Relaxed structures: R-3c PrAlO3(01-12) on P63mc ZnO(11-20)

1 cell of PrAlO3(01-12) on 1 of ZnO(11-20), with [01-1-1] along [0001]; the film is strained by +4.9% and −1.9% in the plane and −1.2% along its normal. The learned potential PET-MAD placed the film on the substrate, for up to three pairs of terminations. DFT then relaxed up to 6 Å on each side of the interface, with the rest of the substrate held and the rest of the film rigid, and the same atoms of each slab alone.

The interface (10 Al, 58 O, 10 Pr and 28 Zn atoms), relaxed in r2SCAN+rVV10:
106
Lattice="5.2019 0 0 0 5.5981 0 0 0 56" pbc="T T F"
O 3.242 0.98 7.18
O 0.642 4.628 7.183
Zn 5.065 0.711 7.426
Zn 2.465 4.895 7.428
Zn 0 3.692 8.749
O 0.631 1.843 8.802
Zn 2.601 1.911 8.751
O 3.232 3.761 8.801
O 3.218 0.95 10.398
Zn 5.193 0.916 10.432
O 0.618 4.651 10.399
Zn 2.592 4.683 10.433
O 0.627 1.866 12.021
Zn 2.603 1.866 12.021
Zn 0.002 3.732 12.021
O 3.228 3.732 12.021
Zn 0.002 0.933 13.637
O 3.228 0.933 13.637
O 0.627 4.665 13.637
Zn 2.603 4.665 13.637
O 0.627 1.866 15.253
Zn 2.603 1.866 15.253
Zn 0.002 3.732 15.253
O 3.228 3.732 15.253
Zn 0.002 0.933 16.869
O 3.228 0.933 16.869
O 0.627 4.665 16.869
Zn 2.603 4.665 16.869
O 0.627 1.866 18.485
Zn 2.603 1.866 18.485
Zn 0.002 3.732 18.485
O 3.228 3.732 18.485
Zn 0.002 0.933 20.101
O 3.228 0.933 20.101
O 0.627 4.665 20.101
Zn 2.603 4.665 20.101
O 0.627 1.866 21.717
Zn 2.603 1.866 21.717
Zn 0.002 3.732 21.717
O 3.228 3.732 21.717
Zn 0.012 0.911 23.325
O 3.24 0.915 23.304
Zn 2.596 4.656 23.329
O 0.622 4.64 23.355
Zn 2.607 1.879 24.871
O 3.231 3.733 24.932
O 0.636 1.831 24.95
Zn 0.003 3.704 24.993
Zn 0.009 0.846 26.545
O 3.246 0.946 26.506
O 0.641 4.588 26.628
Zn 2.612 4.699 26.57
Zn 2.484 2.17 27.781
O 3.308 3.769 28.097
O 0.677 1.74 28.159
Zn 0.006 3.685 28.328
O 0.531 4.172 30.071
Pr 0.508 0.865 30.372
O 1.798 2.286 31.795
O 4.415 2.272 31.785
Al 0.499 3.746 31.832
O 1.799 5.295 32.148
O 4.383 5.278 32.142
Al 3.103 1.04 32.181
Pr 3.105 3.832 33.736
O 0.487 3.552 33.761
Pr 0.507 1.06 33.883
O 3.1 1.324 33.917
O 1.856 5.151 35.519
O 4.452 5.281 35.541
Al 3.095 1.042 35.727
Al 0.492 3.816 35.682
O 1.732 2.37 35.852
O 4.333 2.491 35.859
O 3.086 0.835 37.566
Pr 0.489 1.012 37.567
Pr 3.091 3.851 37.566
O 0.493 4.027 37.566
O 4.453 2.366 39.275
O 1.85 2.495 39.28
Al 3.075 1.031 39.424
Al 0.474 3.831 39.424
O 4.301 5.169 39.568
O 1.7 5.29 39.575
Pr 0.458 1.052 41.281
O 3.062 1.228 41.282
O 0.454 3.634 41.282
Pr 3.058 3.811 41.283
O 1.821 5.165 42.99
O 4.42 5.294 42.996
Al 3.043 1.032 43.14
Al 0.442 3.83 43.14
O 1.697 2.386 43.289
O 4.293 2.506 43.31
O 3.043 0.777 44.941
Pr 0.435 1.009 44.982
Pr 3.036 3.823 45.132
O 0.454 4.071 45.106
Al 3.041 1 46.692
O 4.341 2.338 46.764
O 1.769 2.367 46.771
Al 0.441 4.021 47.066
O 1.71 5.41 47.075
O 4.339 5.372 47.07
Pr 0.442 1.415 48.534
O 0.444 3.514 48.801

The strained slab of R-3c PrAlO3(01-12) alone (10 Al, 30 O and 10 Pr atoms), relaxed in r2SCAN+rVV10:
50
Lattice="5.2019 0 0 0 5.5981 0 0 0 32" pbc="T T F"
O 0.512 4.116 6.643
Pr 0.514 0.687 6.978
O 1.811 2.23 8.361
O 4.433 2.206 8.36
Al 0.508 3.62 8.359
O 1.815 5.273 8.719
O 4.39 5.254 8.709
Al 3.113 1.015 8.761
O 0.496 3.511 10.323
Pr 3.114 3.799 10.307
Pr 0.516 1.021 10.458
O 3.109 1.293 10.497
O 1.865 5.113 12.09
O 4.461 5.245 12.112
Al 3.104 1.009 12.302
Al 0.501 3.78 12.253
O 1.74 2.337 12.427
O 4.341 2.458 12.433
O 3.095 0.801 14.14
Pr 0.498 0.979 14.141
Pr 3.1 3.817 14.14
O 0.501 3.994 14.14
O 4.462 2.332 15.849
O 1.859 2.461 15.854
Al 3.084 0.998 15.998
Al 0.483 3.798 15.998
O 4.309 5.136 16.142
O 1.709 5.257 16.149
Pr 0.467 1.018 17.855
O 3.071 1.195 17.856
O 0.463 3.6 17.856
Pr 3.067 3.778 17.857
O 1.829 5.131 19.565
O 4.428 5.261 19.57
Al 3.052 0.999 19.714
Al 0.451 3.797 19.714
O 1.705 2.353 19.863
O 4.302 2.473 19.884
O 3.052 0.744 21.515
Pr 0.444 0.976 21.556
Pr 3.045 3.789 21.706
O 0.463 4.038 21.68
Al 3.05 0.967 23.266
O 1.778 2.333 23.345
O 4.35 2.305 23.338
Al 0.45 3.988 23.64
O 4.347 5.338 23.644
O 1.718 5.377 23.649
Pr 0.451 1.382 25.108
O 0.453 3.481 25.375
